Relaxed point defects in InAl3N4 (Pmn21)

Each is one defect in a periodic cell, named by the atoms that it adds and removes. Nearby atoms may have rearranged, and its site needn't be the most stable one. Unless it was free, the lattice is the bulk crystal's, which may come from another functional.

One N vacancy (Al24In8N31, charge +2, atomic moments summing to 0.5 μB), loosely relaxed in r2SCAN:
63
Lattice="6.4171 5.5466 -5.1783 6.4171 -5.5466 -5.1783 -6.4171 5.5466 -5.1783" pbc="T T T"
N 6.416 4.635 -13.364
Al 4.796 3.65 -12.932
Al 8.022 3.661 -12.933
N 1.741 3.638 -11.053
N 8.161 3.608 -11.055
N 1.745 9.159 -11.051
N 6.414 1.127 -11.044
N 4.671 3.616 -11.047
N 3.213 0.868 -10.778
N 3.215 6.421 -10.767
N 9.639 0.879 -10.749
Al 1.647 1.849 -10.729
Al 8.026 1.868 -10.35
Al 3.216 4.56 -10.357
Al 1.609 7.414 -10.351
Al 4.814 1.877 -10.35
In 6.426 4.597 -10.338
N 3.196 -1.11 -8.453
N -1.394 1.926 -8.459
N 4.921 1.925 -8.458
N 7.868 1.931 -8.466
N 3.203 4.413 -8.455
N -1.461 7.47 -8.475
N 1.475 7.469 -8.462
N 9.629 -1.119 -8.445
N 6.412 -0.87 -8.165
N 0.004 4.671 -8.183
N 6.412 4.664 -8.168
Al 4.817 -1.857 -7.751
Al 8.013 -1.844 -7.784
In 3.173 0.918 -7.783
In 9.604 0.919 -7.779
Al 6.407 0.995 -7.752
Al 8.019 3.668 -7.755
In 3.225 6.49 -7.761
Al 0.003 6.563 -7.758
Al -1.586 3.671 -7.747
Al 4.818 3.668 -7.748
Al -0.166 0.843 -7.645
Al 1.621 3.939 -7.644
N 6.417 -4.436 -5.868
N 4.68 -1.934 -5.869
N 6.416 1.133 -5.865
N -1.743 3.618 -5.869
N 4.667 3.62 -5.871
N 0.004 1.115 -5.833
N 1.735 3.626 -5.84
N 3.194 0.877 -5.587
Al 4.821 -3.671 -5.174
Al 3.207 -1.012 -5.184
In 6.405 -0.893 -5.201
Al -1.626 1.882 -5.16
Al 1.611 1.87 -5.151
Al 4.812 1.876 -5.187
Al -3.217 4.538 -5.172
In 6.42 4.614 -5.201
In -0.032 4.658 -5.154
Al 3.23 4.564 -5.149
N 3.222 -1.162 -3.285
N -1.464 1.943 -3.282
N 1.475 1.927 -3.249
In 3.244 0.865 -2.667
Al -0.014 0.981 -2.609

One N vacancy (Al24In8N31, charge -2, atomic moments summing to 0.4 μB), relaxed in r2SCAN:
63
Lattice="6.4171 5.5466 -5.1783 6.4171 -5.5466 -5.1783 -6.4171 5.5466 -5.1783" pbc="T T T"
N 6.419 4.715 -13.34
In 3.228 6.469 -12.956
Al 4.834 3.669 -12.932
Al 8.007 3.674 -12.936
N 1.752 3.611 -11.114
N 4.668 3.631 -11.056
N 8.166 3.63 -11.058
N 6.417 1.226 -10.992
N 1.728 9.165 -11.044
N 3.196 6.411 -10.767
N 3.197 0.882 -10.736
N 9.639 0.875 -10.731
Al 1.598 1.919 -10.351
Al 3.181 4.544 -10.364
In 6.418 4.631 -10.363
Al 1.578 7.397 -10.36
Al 4.799 1.893 -10.334
Al 8.036 1.891 -10.335
In 0.004 10.194 -10.348
In -0.013 4.64 -10.153
N 3.188 -1.118 -8.453
N 4.948 1.92 -8.453
N 7.888 1.92 -8.454
N -1.457 2 -8.451
N 3.289 4.397 -8.476
N -1.418 7.482 -8.467
N 1.427 7.492 -8.475
N 9.65 -1.125 -8.445
N 1.457 2.009 -8.447
N 6.418 -0.897 -8.297
N 6.417 4.663 -8.169
Al 4.829 -1.876 -7.8
Al 8.005 -1.875 -7.794
In 3.189 0.928 -7.776
Al 6.418 0.948 -7.795
In -3.145 6.426 -7.768
In 3.145 6.425 -7.765
Al 0.002 1.058 -7.745
Al 4.845 3.658 -7.746
Al 7.991 3.659 -7.748
Al -1.636 3.787 -7.739
Al 1.637 3.799 -7.719
Al 0.014 6.392 -7.713
N 6.418 -4.417 -5.852
N 4.655 -1.948 -5.947
N 6.421 1.137 -5.936
N 4.698 3.615 -5.861
N 0.003 1.13 -5.848
N -1.81 3.568 -5.837
N 1.824 3.558 -5.822
N 3.227 0.861 -5.586
In 0.009 4.648 -5.384
Al 4.819 -3.634 -5.176
Al 3.238 -1.006 -5.189
Al -1.627 1.848 -5.15
Al 4.846 1.845 -5.176
Al -3.23 4.551 -5.156
Al 1.633 1.843 -5.144
Al 3.238 4.545 -5.148
N 3.129 -1.148 -3.3
N -1.482 1.891 -3.271
N 1.483 1.891 -3.265
Al 0 0.984 -2.569

One In vacancy (Al24In7N32, charge -2, atomic moments summing to 0.7 μB), loosely relaxed in r2SCAN:
63
Lattice="6.4171 5.5466 -5.1783 6.4171 -5.5466 -5.1783 -6.4171 5.5466 -5.1783" pbc="T T T"
N 6.42 4.669 -13.351
Al 4.808 3.672 -12.944
Al 8.033 3.672 -12.944
N 6.421 1.195 -11.058
N 1.826 3.542 -11.111
N 4.649 3.634 -11.053
N 8.192 3.635 -11.053
N 1.765 9.172 -11.047
N 3.217 0.87 -10.763
N 9.624 0.87 -10.763
N 3.209 6.428 -10.762
Al 4.811 1.881 -10.354
Al 8.031 1.882 -10.354
In 6.42 4.632 -10.374
Al 1.557 7.381 -10.371
Al 1.587 1.879 -10.347
Al 3.153 4.572 -10.342
N 3.218 -1.12 -8.453
N 9.622 -1.121 -8.452
N -1.461 1.924 -8.459
N 1.467 1.924 -8.459
N 4.951 1.93 -8.477
N 7.889 1.93 -8.477
N 3.209 4.415 -8.453
N -1.468 7.485 -8.466
N 1.474 7.486 -8.466
N 6.42 -0.863 -8.259
N 6.42 4.66 -8.183
N 0.003 4.674 -7.968
Al 4.862 -1.855 -7.766
Al 7.978 -1.855 -7.765
In 3.22 0.914 -7.772
In 9.62 0.914 -7.773
Al 0.003 0.996 -7.761
Al -1.556 3.698 -7.78
Al 1.561 3.698 -7.78
Al 4.814 3.659 -7.751
Al 8.026 3.66 -7.751
Al 0.003 6.508 -7.805
In 3.202 6.454 -7.777
Al 6.421 0.98 -7.714
N 6.421 -4.451 -5.868
N 4.599 -2.004 -5.933
N 0.003 1.123 -5.865
N 6.421 1.212 -5.906
N -1.767 3.593 -5.87
N 1.773 3.593 -5.869
N 4.659 3.625 -5.869
N 3.215 0.882 -5.583
In 0.003 4.66 -5.311
Al 4.837 -3.668 -5.169
Al 3.272 -0.974 -5.164
Al 4.867 1.834 -5.193
Al -1.614 1.872 -5.17
Al 1.62 1.872 -5.169
Al -3.198 4.546 -5.167
Al 3.204 4.545 -5.166
In 6.421 4.599 -5.199
N 3.214 -1.131 -3.275
N -1.457 1.918 -3.286
N 1.463 1.918 -3.285
In 3.221 0.907 -2.599
Al 0.003 0.984 -2.581

One interstitial N atom (Al24In8N33, charge +1, atomic moments summing to 1.4 μB), loosely relaxed in r2SCAN:
65
Lattice="6.4171 5.5466 -5.1783 6.4171 -5.5466 -5.1783 -6.4171 5.5466 -5.1783" pbc="T T T"
N 6.407 4.671 -13.345
Al 4.813 3.679 -12.934
Al 7.986 3.654 -12.916
N 3.772 0.887 -11.077
N 6.525 1.127 -11.046
N 1.703 3.601 -11.022
N 4.694 3.645 -11.035
N 8.142 3.611 -11.038
N 1.674 9.073 -11.048
N 9.61 0.852 -10.752
N 3.185 6.386 -10.746
N 2.603 0.637 -10.611
Al 8.073 1.863 -10.33
Al 1.305 1.967 -10.257
Al 5.083 1.996 -10.309
Al 3.19 4.524 -10.323
In 6.438 4.677 -10.337
Al 1.573 7.352 -10.337
N 4.942 1.92 -8.459
N 7.868 1.909 -8.453
N -1.426 7.503 -8.498
N 1.462 7.462 -8.459
N 3.192 -1.153 -8.415
N 9.605 -1.154 -8.431
N -1.508 1.919 -8.437
N 1.401 1.948 -8.404
N 3.18 4.399 -8.434
N 6.394 -0.895 -8.163
N 6.398 4.663 -8.153
N -0.041 4.671 -8.148
In 3.171 0.908 -7.788
Al 6.409 0.968 -7.754
Al 7.985 3.647 -7.75
In 3.193 6.437 -7.762
Al 0.006 6.54 -7.753
Al 4.809 -1.897 -7.738
Al 7.994 -1.886 -7.742
In 9.596 0.878 -7.749
Al -0.051 0.982 -7.731
Al -1.636 3.661 -7.74
Al 1.567 3.692 -7.722
Al 4.792 3.676 -7.747
N 6.282 -4.429 -5.851
N 4.65 -1.941 -5.857
N -0.028 1.13 -5.85
N 6.39 1.099 -5.872
N 4.646 3.622 -5.874
N -1.783 3.586 -5.849
N 1.708 3.628 -5.848
N 3.187 0.878 -5.563
Al 3.187 -1.019 -5.183
In 6.365 -0.893 -5.162
Al -1.635 1.837 -5.152
Al 1.561 1.893 -5.178
Al 4.818 1.892 -5.202
Al 3.183 4.542 -5.15
In -0.044 4.648 -5.175
In 6.391 4.63 -5.18
Al 4.725 -3.683 -5.141
Al -3.293 4.312 -5.09
N 3.175 -1.157 -3.28
N -1.489 1.913 -3.275
N 1.429 1.918 -3.272
In 3.227 0.91 -2.915
Al -0.037 0.982 -2.558

One interstitial N atom (Al24In8N33, charge +3), loosely relaxed in r2SCAN:
65
Lattice="6.4171 5.5466 -5.1783 6.4171 -5.5466 -5.1783 -6.4171 5.5466 -5.1783" pbc="T T T"
N 6.401 4.66 -13.347
Al 7.959 3.642 -12.911
Al 4.8 3.683 -12.943
N 1.673 9.105 -11.054
N 3.647 0.981 -11.006
N 6.493 1.113 -11.05
N 1.698 3.616 -11.022
N 4.675 3.64 -11.044
N 8.132 3.599 -11.043
N 9.61 0.845 -10.765
N 3.187 6.401 -10.759
N 2.673 0.629 -10.492
Al 8.076 1.849 -10.336
Al 5.171 2.067 -10.269
Al 3.179 4.546 -10.32
In 6.45 4.686 -10.331
Al 1.569 7.34 -10.342
Al 1.191 2.073 -10.213
N -1.488 1.915 -8.455
N 4.931 1.91 -8.459
N 7.866 1.91 -8.463
N -1.431 7.492 -8.483
N 1.457 7.463 -8.469
N 9.605 -1.153 -8.432
N 3.182 -1.141 -8.414
N 1.425 1.929 -8.407
N 3.184 4.402 -8.441
N 6.396 -0.89 -8.16
N -0.031 4.663 -8.158
N 6.396 4.661 -8.156
In 9.599 0.882 -7.764
Al 6.42 0.966 -7.757
Al 7.981 3.644 -7.767
Al -1.617 3.652 -7.75
In 3.193 6.439 -7.771
Al 0.012 6.526 -7.758
Al 4.835 -1.899 -7.734
Al 7.997 -1.875 -7.746
In 3.194 0.909 -7.73
Al -0.058 0.959 -7.737
Al 1.584 3.709 -7.721
Al 4.788 3.685 -7.746
N 6.322 -4.437 -5.862
N 4.657 -1.951 -5.864
N -0.026 1.122 -5.866
N 6.393 1.119 -5.879
N -1.752 3.582 -5.856
N 1.712 3.629 -5.857
N 4.646 3.624 -5.877
N 3.184 0.868 -5.53
Al 4.718 -3.696 -5.153
Al 3.186 -1.054 -5.192
In 6.346 -0.862 -5.164
Al -1.62 1.814 -5.158
Al 1.543 1.908 -5.188
Al 4.83 1.907 -5.209
In -0.02 4.636 -5.156
In 6.375 4.626 -5.17
Al 3.183 4.542 -5.149
Al -3.258 4.117 -5.039
N 3.183 -1.169 -3.275
N -1.492 1.921 -3.282
N 1.415 1.931 -3.282
In 3.207 0.905 -3.064
Al -0.039 0.981 -2.577

One interstitial N atom (Al24In8N33, charge -1), loosely relaxed in r2SCAN:
65
Lattice="6.4171 5.5466 -5.1783 6.4171 -5.5466 -5.1783 -6.4171 5.5466 -5.1783" pbc="T T T"
N 6.409 4.672 -13.354
Al 4.806 3.673 -12.941
Al 8 3.666 -12.94
In 3.184 6.444 -12.908
N 1.719 9.021 -11.058
N 6.553 1.147 -11.043
N 1.689 3.625 -11.036
N 4.681 3.624 -11.036
N 8.156 3.625 -11.048
N 2.417 0.602 -10.867
N 3.979 0.596 -10.896
N 9.604 0.868 -10.75
N 3.184 6.355 -10.729
In 0.067 10.207 -10.384
Al 1.363 1.932 -10.304
Al 5.016 1.931 -10.31
Al 8.073 1.88 -10.327
Al 3.185 4.502 -10.323
In 6.43 4.646 -10.337
Al 1.58 7.349 -10.326
N 3.187 -1.149 -8.464
N 7.873 1.917 -8.451
N -1.478 7.49 -8.474
N 1.447 7.458 -8.451
N 9.602 -1.129 -8.425
N -1.505 1.918 -8.448
N 1.397 1.974 -8.415
N 4.964 1.968 -8.422
N 3.183 4.404 -8.425
N 6.378 -0.876 -8.177
N -0.043 4.675 -8.148
N 6.41 4.674 -8.149
In 3.179 0.91 -7.867
Al 4.787 -1.88 -7.758
Al 7.981 -1.873 -7.762
In 3.184 6.444 -7.753
Al -0.038 0.987 -7.737
Al 6.405 0.986 -7.742
Al -1.639 3.659 -7.733
Al 1.564 3.697 -7.709
Al 4.802 3.693 -7.715
Al 8.006 3.658 -7.736
Al -0.03 6.549 -7.733
N 6.242 -4.401 -5.858
N 4.632 -1.923 -5.866
N 6.38 1.101 -5.853
N -1.771 3.467 -5.878
N -0.01 1.099 -5.848
N 1.701 3.646 -5.835
N 4.667 3.644 -5.84
N 3.185 0.897 -5.621
Al 3.185 -0.965 -5.177
In 6.358 -0.898 -5.159
Al 1.583 1.89 -5.172
Al 4.787 1.889 -5.176
Al -3.233 4.48 -5.213
In -0.122 4.664 -5.207
Al 4.718 -3.668 -5.146
Al -1.628 1.798 -5.143
Al 3.185 4.559 -5.143
N 3.183 -1.145 -3.288
N -1.493 1.911 -3.268
N 1.434 1.939 -3.289
In 3.188 0.888 -2.589
Al -0.017 1.001 -2.55

One interstitial N atom (Al24In8N33, charge -3), loosely relaxed in r2SCAN:
65
Lattice="6.4171 5.5466 -5.1783 6.4171 -5.5466 -5.1783 -6.4171 5.5466 -5.1783" pbc="T T T"
Al 7.976 3.913 -13.095
N 6.099 4.58 -13.035
In 3.257 6.45 -12.965
Al 4.638 3.603 -12.84
N 1.727 9.1 -11.161
N 8.173 3.648 -11.117
N 6.42 1.175 -11.047
N 1.718 3.549 -11.023
N 4.559 3.573 -10.94
N 3.298 0.888 -10.847
N 9.622 0.911 -10.772
N 3.2 6.405 -10.772
In 6.365 4.65 -10.557
Al 8.028 1.919 -10.381
Al 1.598 7.43 -10.393
Al 4.797 1.862 -10.324
Al 3.14 4.532 -10.289
In 0.033 4.612 -10.31
In -0.02 10.175 -10.317
Al 1.594 1.661 -10.198
N 1.501 -0.066 -9.165
N -1.415 1.925 -8.483
N 7.885 1.893 -8.496
N -1.534 7.472 -8.482
N 1.43 7.577 -8.511
N 3.456 -1.257 -8.366
N 9.553 -1.129 -8.445
N 4.941 1.922 -8.437
N 1.477 2.232 -8.375
N 3.207 4.55 -8.395
N 6.415 4.638 -8.269
N 6.47 -0.877 -8.165
N -0.039 4.776 -8.135
Al 0.147 0.91 -7.901
In 3.138 0.869 -7.84
Al 6.416 0.982 -7.756
Al 8.004 3.649 -7.823
Al -1.602 3.671 -7.754
Al 4.805 3.701 -7.784
Al -0.025 6.644 -7.77
In 3.2 6.611 -7.798
Al 4.959 -1.934 -7.711
Al 8.004 -1.909 -7.728
Al 1.596 3.854 -7.674
N 6.356 -4.411 -5.96
N 6.396 1.108 -5.862
N 0.021 1.176 -5.916
N -1.821 3.639 -5.878
N 4.645 3.629 -5.88
N 4.718 -1.928 -5.837
N 1.707 3.702 -5.806
N 3.195 0.89 -5.614
Al 4.83 -3.675 -5.181
Al 3.213 -0.99 -5.232
Al -1.597 1.892 -5.214
Al 1.597 1.904 -5.205
Al 4.782 1.876 -5.189
Al 3.193 4.587 -5.151
In -0.094 4.669 -5.177
Al -3.389 4.623 -5.031
N 3.208 -1.167 -3.338
N -1.405 1.9 -3.335
N 1.475 1.91 -3.308
In 3.189 0.841 -2.607
Al 0.014 0.94 -2.631

One interstitial N atom (Al24In8N33, charge +2, atomic moments summing to 0.7 μB), loosely relaxed in r2SCAN:
65
Lattice="6.4171 5.5466 -5.1783 6.4171 -5.5466 -5.1783 -6.4171 5.5466 -5.1783" pbc="T T T"
N 6.402 4.668 -13.348
Al 7.968 3.649 -12.911
Al 4.805 3.693 -12.932
N 3.711 0.96 -11.05
N 1.661 9.075 -11.051
N 6.503 1.125 -11.043
N 1.713 3.598 -11.022
N 8.134 3.605 -11.038
N 4.697 3.674 -11.038
N 9.613 0.85 -10.757
N 3.18 6.396 -10.75
N 2.668 0.609 -10.551
Al 8.076 1.857 -10.329
Al 5.132 2.067 -10.3
Al 3.188 4.539 -10.321
In 6.448 4.698 -10.333
Al 1.564 7.343 -10.339
Al 1.285 1.996 -10.237
N 4.933 1.915 -8.469
N 7.864 1.905 -8.456
N -1.431 7.499 -8.48
N 1.452 7.462 -8.46
N 3.184 -1.151 -8.407
N 9.603 -1.153 -8.432
N -1.498 1.918 -8.444
N 1.421 1.935 -8.402
N 3.182 4.401 -8.437
N 6.395 -0.895 -8.161
N -0.037 4.666 -8.151
N 6.399 4.661 -8.153
In 3.185 0.905 -7.75
In 9.6 0.883 -7.754
Al 6.411 0.963 -7.756
Al 7.98 3.64 -7.755
In 3.19 6.439 -7.766
Al 0.008 6.528 -7.75
Al 4.819 -1.9 -7.737
Al 7.996 -1.884 -7.742
Al -0.052 0.975 -7.735
Al -1.627 3.657 -7.741
Al 1.574 3.698 -7.725
Al 4.789 3.683 -7.748
N 6.316 -4.437 -5.858
N 4.656 -1.949 -5.861
N -0.03 1.136 -5.86
N 6.387 1.096 -5.874
N 1.708 3.634 -5.854
N 4.644 3.617 -5.876
N -1.778 3.592 -5.849
N 3.184 0.872 -5.535
Al 3.188 -1.046 -5.19
In 6.365 -0.895 -5.16
Al -1.634 1.831 -5.156
Al 1.544 1.908 -5.19
Al 4.827 1.895 -5.207
In -0.039 4.643 -5.165
In 6.378 4.622 -5.174
Al 4.732 -3.691 -5.147
Al -3.295 4.218 -5.065
Al 3.183 4.542 -5.149
N 3.177 -1.164 -3.276
N -1.493 1.915 -3.279
N 1.417 1.925 -3.282
In 3.211 0.906 -3.033
Al -0.041 0.98 -2.569

One interstitial N atom (Al24In8N33, charge -2, atomic moments summing to 0.8 μB), loosely relaxed in r2SCAN:
65
Lattice="6.4171 5.5466 -5.1783 6.4171 -5.5466 -5.1783 -6.4171 5.5466 -5.1783" pbc="T T T"
Al 8.014 3.86 -13.058
N 6.095 4.616 -13.096
In 3.249 6.455 -12.968
Al 4.637 3.601 -12.887
N 1.738 9.109 -11.152
N 8.172 3.649 -11.114
N 6.407 1.168 -11.048
N 1.723 3.561 -11.027
N 4.584 3.58 -10.989
N 3.238 0.87 -10.78
N 9.621 0.908 -10.775
N 3.203 6.411 -10.772
In 6.378 4.647 -10.507
Al 8.022 1.91 -10.384
Al 1.598 7.428 -10.389
Al 4.788 1.862 -10.326
Al 3.156 4.54 -10.31
In 0.028 4.627 -10.323
Al 1.567 1.734 -10.224
N 1.407 -0.163 -9.037
N 9.549 -1.124 -8.455
N -1.423 1.935 -8.479
N 7.887 1.903 -8.499
N -1.537 7.457 -8.474
N 1.437 7.568 -8.502
N 3.461 -1.21 -8.401
N 4.944 1.932 -8.445
N 1.482 2.201 -8.39
N 3.214 4.532 -8.415
N 6.471 -0.869 -8.163
N 6.417 4.647 -8.246
N -0.027 4.765 -8.146
Al 0.116 0.957 -7.851
In 3.152 0.887 -7.825
Al 6.418 0.992 -7.761
Al -1.595 3.68 -7.766
Al 4.803 3.697 -7.783
Al 8.014 3.651 -7.822
Al -0.022 6.628 -7.769
In 3.206 6.583 -7.797
Al 4.952 -1.914 -7.718
Al 8.003 -1.898 -7.735
Al 1.602 3.838 -7.692
N 6.368 -4.415 -5.938
N 6.398 1.12 -5.865
N 0.021 1.165 -5.903
N -1.795 3.635 -5.887
N 4.638 3.622 -5.882
N 4.713 -1.926 -5.845
N 1.711 3.688 -5.823
N 3.195 0.888 -5.616
Al 4.821 -3.671 -5.178
Al 3.215 -0.985 -5.221
Al -1.597 1.889 -5.208
Al 1.604 1.901 -5.197
Al 4.779 1.869 -5.186
Al 3.187 4.586 -5.158
In 6.396 4.618 -5.21
In -0.071 4.667 -5.173
Al -3.322 4.563 -5.073
N 3.21 -1.153 -3.328
N -1.415 1.913 -3.325
N 1.473 1.916 -3.3
In 3.175 0.847 -2.58
Al 0.011 0.957 -2.623

One interstitial In atom (Al24In9N32, charge +2, atomic moments summing to 0.8 μB), loosely relaxed in r2SCAN:
65
Lattice="6.4171 5.5466 -5.1783 6.4171 -5.5466 -5.1783 -6.4171 5.5466 -5.1783" pbc="T T T"
N 6.43 4.657 -13.352
Al 4.846 3.672 -12.921
Al 8.014 3.672 -12.921
In 3.189 6.443 -12.926
N 1.805 3.517 -11.091
N 8.177 3.638 -11.05
N 6.431 1.162 -11.009
N 4.684 3.638 -11.05
N 1.789 9.228 -11.044
N 3.314 0.816 -10.803
N 9.548 0.817 -10.803
N 3.189 6.408 -10.753
Al 1.771 1.725 -10.448
Al 4.821 1.901 -10.383
Al 8.04 1.901 -10.383
Al 1.642 7.499 -10.352
In 0.013 10.153 -10.352
Al 3.208 4.528 -10.334
In 6.43 4.612 -10.333
In 0.015 3.281 -9.45
N -1.446 1.943 -8.467
N 1.473 1.943 -8.466
N 4.896 1.992 -8.52
N 7.965 1.993 -8.52
N -1.427 7.476 -8.474
N 1.453 7.477 -8.474
N 3.197 -1.117 -8.423
N 9.663 -1.116 -8.422
N 3.206 4.411 -8.434
N 6.43 -0.826 -8.139
N 6.43 4.666 -8.147
Al 6.431 1.19 -7.962
Al 4.782 -1.93 -7.814
Al 8.079 -1.931 -7.814
N 0.014 4.596 -7.759
In 3.178 6.441 -7.817
Al 0.013 0.924 -7.708
In 3.255 0.896 -7.748
Al 4.827 3.705 -7.742
Al 8.034 3.705 -7.742
Al 0.013 6.527 -7.736
Al -1.716 3.678 -7.541
Al 1.743 3.678 -7.54
N 6.431 1.514 -6.069
N 4.638 -2.027 -5.913
In 6.429 -0.502 -5.93
N 4.654 3.681 -5.865
N 6.431 -4.414 -5.81
N 0.013 1.102 -5.846
N -1.761 3.557 -5.714
N 1.788 3.557 -5.712
N 3.254 0.861 -5.575
Al 4.674 -3.819 -5.27
In 0.013 4.646 -5.257
Al 3.235 -1.018 -5.155
Al 4.802 1.952 -5.174
Al -1.594 1.807 -5.124
Al 1.62 1.807 -5.124
Al -3.191 4.549 -5.113
Al 3.218 4.549 -5.112
N 3.237 -1.135 -3.256
N -1.453 1.873 -3.255
N 1.48 1.873 -3.255
In 3.266 0.893 -2.639
Al 0.013 0.969 -2.553

N in place of one Al atom (Al23In8N33, charge +2), loosely relaxed in r2SCAN:
64
Lattice="6.4171 5.5466 -5.1783 6.4171 -5.5466 -5.1783 -6.4171 5.5466 -5.1783" pbc="T T T"
N 6.416 4.672 -13.381
Al 4.803 3.656 -12.956
Al 8.015 3.668 -12.928
N 4.663 3.596 -11.061
N 1.781 9.151 -11.062
N 6.499 1.12 -11.05
N 8.148 3.63 -11.044
N 1.582 3.315 -10.884
N 9.66 0.873 -10.766
N 3.476 0.732 -10.699
N 3.183 6.332 -10.732
Al 4.889 1.847 -10.359
In 6.414 4.637 -10.35
In 0.092 10.19 -10.357
Al 8.052 1.884 -10.345
Al 3.234 4.47 -10.279
Al 1.62 7.415 -10.337
N 1.061 2.228 -10.22
N 1.25 2.075 -8.876
N 3.2 -1.175 -8.458
N 7.899 1.944 -8.463
N 5.007 1.988 -8.462
N -1.478 7.469 -8.486
N 1.472 7.475 -8.461
N 9.578 -1.147 -8.41
N -1.512 1.932 -8.448
N 3.218 4.399 -8.423
N -0.025 4.687 -8.191
N 6.424 -0.886 -8.145
N 6.434 4.724 -8.105
In 3.254 0.899 -8.044
Al 4.81 -1.876 -7.762
Al 7.976 -1.937 -7.817
Al -0.091 0.949 -7.798
Al 6.439 1.008 -7.767
Al 8.049 3.691 -7.767
Al 1.583 3.784 -7.78
In 3.212 6.462 -7.781
Al -0.002 6.568 -7.756
In 9.588 0.886 -7.736
Al -1.63 3.687 -7.749
Al 4.844 3.699 -7.715
In -3.179 6.452 -7.624
N 4.654 -1.914 -5.877
N 0.035 1.113 -5.925
N 6.429 1.159 -5.877
N -1.714 3.522 -5.876
N 1.745 3.61 -5.919
N 3.211 0.916 -5.756
N 4.715 3.69 -5.832
N 6.619 -4.167 -5.727
Al 3.174 -0.93 -5.206
In 6.27 -0.789 -5.156
Al -1.585 1.813 -5.171
Al 1.643 1.859 -5.226
Al 4.79 1.906 -5.199
Al -3.146 4.495 -5.18
In -0.024 4.639 -5.206
Al 3.202 4.555 -5.157
Al 4.693 -3.595 -5.108
N 3.214 -1.086 -3.307
N -1.433 1.913 -3.261
N 1.527 1.9 -3.324
Al 0.072 1.042 -2.62

N in place of one Al atom (Al23In8N33, charge -2), loosely relaxed in r2SCAN:
64
Lattice="6.4171 5.5466 -5.1783 6.4171 -5.5466 -5.1783 -6.4171 5.5466 -5.1783" pbc="T T T"
N 6.399 4.676 -13.368
Al 4.796 3.671 -12.955
Al 8 3.685 -12.923
In 3.225 6.468 -12.92
N 1.593 3.42 -11.196
N 6.583 1.208 -11.059
N 4.636 3.578 -11.058
N 8.183 3.661 -11.033
N 1.733 9.174 -11.039
N 1.497 1.958 -10.92
N 9.714 0.924 -10.766
N 3.838 0.531 -10.728
N 3.112 6.316 -10.742
Al 3.109 4.398 -10.354
In 0.064 10.361 -10.389
Al 4.963 1.865 -10.337
Al 8.124 1.914 -10.329
In 0.013 4.628 -10.335
In 6.393 4.576 -10.33
Al 1.565 7.418 -10.342
N -1.46 1.935 -8.475
N 5.017 1.999 -8.45
N 1.439 7.487 -8.465
N 3.186 -1.188 -8.447
N 9.613 -1.094 -8.433
N 7.91 1.946 -8.439
N 3.177 4.391 -8.446
N -1.525 7.477 -8.439
N 6.361 -0.846 -8.215
N -0.033 4.699 -8.134
N 6.41 4.693 -8.143
In 3.202 0.926 -8.025
Al 7.954 -1.89 -7.938
N 1.452 1.939 -7.878
Al -1.633 3.686 -7.76
In 3.169 6.439 -7.774
Al 4.791 -1.86 -7.736
Al -0.034 0.983 -7.681
Al 6.42 1.009 -7.744
Al 1.571 3.708 -7.657
Al 4.811 3.699 -7.718
Al 8.027 3.705 -7.75
Al -0.038 6.573 -7.746
In -3.34 6.55 -7.499
N 6.486 -4.202 -5.995
N 6.4 1.132 -5.852
N -1.756 3.412 -5.909
N 4.655 -1.866 -5.849
N -0.103 1.013 -5.793
N 4.707 3.689 -5.828
N 1.701 3.776 -5.778
N 3.252 0.911 -5.688
Al 1.601 1.886 -5.422
Al 4.857 -3.591 -5.172
Al 3.208 -0.883 -5.156
Al 4.771 1.888 -5.157
Al -3.132 4.418 -5.159
In -0.161 4.719 -5.245
Al -1.66 1.756 -5.139
Al 3.217 4.609 -5.141
N 1.454 1.938 -3.478
N 3.186 -1.06 -3.253
N -1.522 1.931 -3.271
Al 0.022 1.048 -2.704

N in place of one Al atom (Al23In8N33, charge -4), loosely relaxed in r2SCAN:
64
Lattice="6.4171 5.5466 -5.1783 6.4171 -5.5466 -5.1783 -6.4171 5.5466 -5.1783" pbc="T T T"
N 6.412 4.643 -13.326
Al 4.779 3.645 -12.961
Al 8.004 3.651 -12.913
In 3.11 6.254 -12.739
N 1.811 4.484 -11.564
N 6.475 1.197 -11.057
N 4.616 3.566 -11.053
N 1.744 9.112 -11.055
N 8.16 3.621 -11.027
N 9.561 0.887 -10.803
N 3.531 0.644 -10.744
N 3.271 6.449 -10.577
In 6.364 4.608 -10.39
In 0.043 10.216 -10.358
Al 4.848 1.835 -10.338
Al 8.044 1.867 -10.315
In 0.13 4.36 -10.342
Al 1.59 7.346 -10.335
Al 3.027 4.278 -10.225
N 1.592 2.88 -9.575
N 9.707 -1.155 -8.62
N -1.51 7.451 -8.457
N 3.19 -1.206 -8.447
N 6.321 -0.869 -8.359
N -1.553 1.874 -8.448
N 5.001 1.937 -8.449
N 7.902 1.878 -8.423
N 1.443 1.963 -8.358
N 1.437 7.47 -8.45
N 3.318 4.486 -8.315
N 6.471 4.641 -8.219
N -0.076 4.705 -8.061
Al 8.001 -1.8 -7.972
In 3.204 0.901 -7.955
Al 4.834 -1.878 -7.774
Al -0.042 0.994 -7.8
Al -1.637 3.635 -7.769
Al 8.037 3.635 -7.768
Al 1.618 3.739 -7.807
In 3.26 6.514 -7.814
Al -0.036 6.552 -7.759
Al 6.431 0.923 -7.707
Al 4.88 3.673 -7.721
In -3.256 6.466 -7.613
N 6.128 -4.571 -5.963
N 4.656 -1.949 -5.881
N 0.024 1.091 -5.889
N -1.74 3.505 -5.908
N 1.736 3.634 -5.877
N 4.716 3.572 -5.868
N 6.374 1.079 -5.818
N 3.202 0.864 -5.659
Al 3.246 4.567 -5.274
In -0.065 4.679 -5.341
Al 4.749 -3.728 -5.167
Al 3.218 -0.971 -5.18
Al -1.568 1.839 -5.157
Al 4.796 1.833 -5.174
Al 1.632 1.864 -5.218
Al -3.169 4.443 -5.174
N 3.196 -1.119 -3.286
N 1.475 1.919 -3.309
N -1.401 1.958 -3.303
Al 0.004 0.979 -2.558
